Relaxed crystal structures

Ca3In2O6 (Pmc21), relaxed in HSEsol:
{"group": "Pmc2_1", "cell": {"a": 3.188, "b": 10.816, "c": 16.448}, "sites": [["Ca", "2a", 0, 0.109, 0.0007], ["Ca", "2a", 0, 0.1313, 0.3947], ["Ca", "2a", 0, 0.3715, 0.6922], ["Ca", "2b", 0.5, 0.1527, 0.1873], ["Ca", "2b", 0.5, 0.3406, 0.9025], ["Ca", "2b", 0.5, 0.3871, 0.4996], ["In", "2a", 0, 0.0974, 0.7731], ["In", "2a", 0, 0.3821, 0.0875], ["In", "2a", 0, 0.3998, 0.3112], ["In", "2b", 0.5, 0.1266, 0.5933], ["O", "2a", 0, 0.0009, 0.14], ["O", "2a", 0, 0.1994, 0.8787], ["O", "2a", 0, 0.2546, 0.5589], ["O", "2a", 0, 0.2949, 0.2056], ["O", "2a", 0, 0.4678, 0.9656], ["O", "2b", 0.5, 0.0402, 0.4795], ["O", "2b", 0.5, 0.0326, 0.3012], ["O", "2b", 0.5, 0.2072, 0.7134], ["O", "2b", 0.5, 0.2498, 0.0507], ["O", "2b", 0.5, 0.2959, 0.3722], ["O", "2b", 0.5, 0.4698, 0.7915], ["O", "2b", 0.5, 0.4902, 0.6195]]}

CaBeO2 (P3121), relaxed in HSE06:
{"group": "P3_121", "cell": {"a": 5.043, "c": 5.703}, "sites": [["Ca", "3a", 0.3485, 0, "1/3"], ["Be", "3b", 0.4405, 0, "5/6"], ["O", "6c", 0.148, 0.7234, 0.9621]]}

CaBeO2 (I-42d), relaxed in HSE06:
{"group": "I-42d", "cell": {"a": 5.003, "c": 6.471}, "sites": [["Be", "4a", 0, 0, 0], ["Ca", "4b", 0, 0, 0.5], ["O", "8d", 0.1494, 0.25, 0.125]]}

CaBeO2 (P212121), relaxed in HSE06:
{"group": "P2_12_12_1", "cell": {"a": 4.943, "b": 4.835, "c": 6.745}, "sites": [["Ca", "4a", 0.0062, 0.171, 0.38], ["Be", "4a", 0.0298, 0.7477, 0.6286], ["O", "4a", 0.1352, 0.5253, 0.7902], ["O", "4a", 0.1743, 0.1089, 0.0402]]}
